Relaxed surfaces of WN (Pm-3m)

Miller indices refer to the conventional cell with roughly a = 4.1 Å. A slab's termination, or an adsorbate's site, needn't be the most stable one. Unless it was free, the lattice is the bulk crystal's, which may come from another functional.

A (100) slab with O added as an adsorbate (N36OW36), relaxed in r2SCAN with the first 36 atoms held:
73
Lattice="8.2012 0 0 0 8.2012 0 0 0 24.9915" pbc="T T F"
N 2.05 0 6.093
N 6.151 0 6.093
N 0 2.05 6.093
N 4.101 2.05 6.093
N 2.05 4.101 6.093
N 6.151 4.101 6.093
N 0 6.151 6.093
N 4.101 6.151 6.093
W 2.05 2.05 6.201
W 6.151 2.05 6.201
W 2.05 6.151 6.201
W 6.151 6.151 6.201
W 2.05 0 8.057
W 6.151 0 8.057
W 0 2.05 8.057
W 4.101 2.05 8.057
W 2.05 4.101 8.057
W 6.151 4.101 8.057
W 0 6.151 8.057
W 4.101 6.151 8.057
N 0 0 8.192
N 4.101 0 8.192
N 0 4.101 8.192
N 4.101 4.101 8.192
N 2.05 0 10.221
N 6.151 0 10.221
N 0 2.05 10.221
W 2.05 2.05 10.221
N 4.101 2.05 10.221
W 6.151 2.05 10.221
N 2.05 4.101 10.221
N 6.151 4.101 10.221
N 0 6.151 10.221
W 2.05 6.151 10.221
N 4.101 6.151 10.221
W 6.151 6.151 10.221
W 2.046 0 12.191
W 6.155 0 12.191
W 0 2.05 12.199
W 4.101 2.05 12.233
W 2.046 4.1 12.191
W 6.155 4.1 12.191
W 0 6.151 12.182
W 4.101 6.151 12.181
N 4.101 0.001 12.316
N 0 4.103 12.294
N 4.101 4.099 12.316
N 0 8.199 12.294
N 2.041 0.002 14.343
N 6.16 0.002 14.343
N 4.101 2.05 14.347
N 2.041 4.098 14.343
N 6.16 4.098 14.343
N 0 6.151 14.305
N 4.101 6.151 14.344
N 0 2.05 14.362
W 1.928 2.05 14.419
W 6.273 2.05 14.419
W 2.056 6.151 14.395
W 6.145 6.151 14.395
W 4.101 2.05 16.202
W 2.037 4.109 16.246
W 6.164 4.109 16.246
W 0 6.151 16.206
W 4.101 6.15 16.246
W 2.037 8.192 16.246
W 6.164 8.192 16.246
N 4.101 0.003 16.703
N 4.101 4.097 16.703
N 0 4.178 16.687
N 0 8.123 16.687
W 0 2.05 16.804
O 0 2.05 18.513

A (100) slab with O added as an adsorbate (N36OW36), relaxed in r2SCAN with the first 36 atoms held:
73
Lattice="8.2012 0 0 0 8.2012 0 0 0 24.9915" pbc="T T F"
N 2.05 0 6.093
N 6.151 0 6.093
N 0 2.05 6.093
N 4.101 2.05 6.093
N 2.05 4.101 6.093
N 6.151 4.101 6.093
N 0 6.151 6.093
N 4.101 6.151 6.093
W 2.05 2.05 6.201
W 6.151 2.05 6.201
W 2.05 6.151 6.201
W 6.151 6.151 6.201
W 2.05 0 8.057
W 6.151 0 8.057
W 0 2.05 8.057
W 4.101 2.05 8.057
W 2.05 4.101 8.057
W 6.151 4.101 8.057
W 0 6.151 8.057
W 4.101 6.151 8.057
N 0 0 8.192
N 4.101 0 8.192
N 0 4.101 8.192
N 4.101 4.101 8.192
N 2.05 0 10.221
N 6.151 0 10.221
N 0 2.05 10.221
W 2.05 2.05 10.221
N 4.101 2.05 10.221
W 6.151 2.05 10.221
N 2.05 4.101 10.221
N 6.151 4.101 10.221
N 0 6.151 10.221
W 2.05 6.151 10.221
N 4.101 6.151 10.221
W 6.151 6.151 10.221
W 2.05 0.003 12.198
W 6.148 0.01 12.188
W 4.107 2.05 12.188
W 8.195 2.05 12.188
W 2.05 4.098 12.198
W 6.148 4.091 12.188
W 4.093 6.151 12.193
W 8.2 6.151 12.19
N 0 0.001 12.303
N 4.099 0.001 12.303
N 0 4.099 12.303
N 4.099 4.099 12.303
N 6.144 0.001 14.339
N 4.089 2.05 14.348
N 8.197 2.05 14.348
N 6.144 4.1 14.339
N 0.009 6.151 14.318
N 2.046 0.005 14.373
W 2.042 2.05 14.407
W 6.145 2.05 14.412
N 2.046 4.096 14.373
W 2.081 6.151 14.363
N 4.126 6.151 14.359
W 6.159 6.151 14.381
W 0.026 2.05 16.248
W 6.122 4.119 16.246
W 8.157 6.151 16.208
W 6.122 8.182 16.246
W 4.077 2.05 16.257
W 2.044 4.195 16.284
W 4.051 6.151 16.298
W 2.044 8.107 16.284
N 4.105 0.021 16.705
N 4.105 4.08 16.705
N 8.184 4.113 16.714
N 8.184 8.189 16.714
O 2.392 6.151 17.488
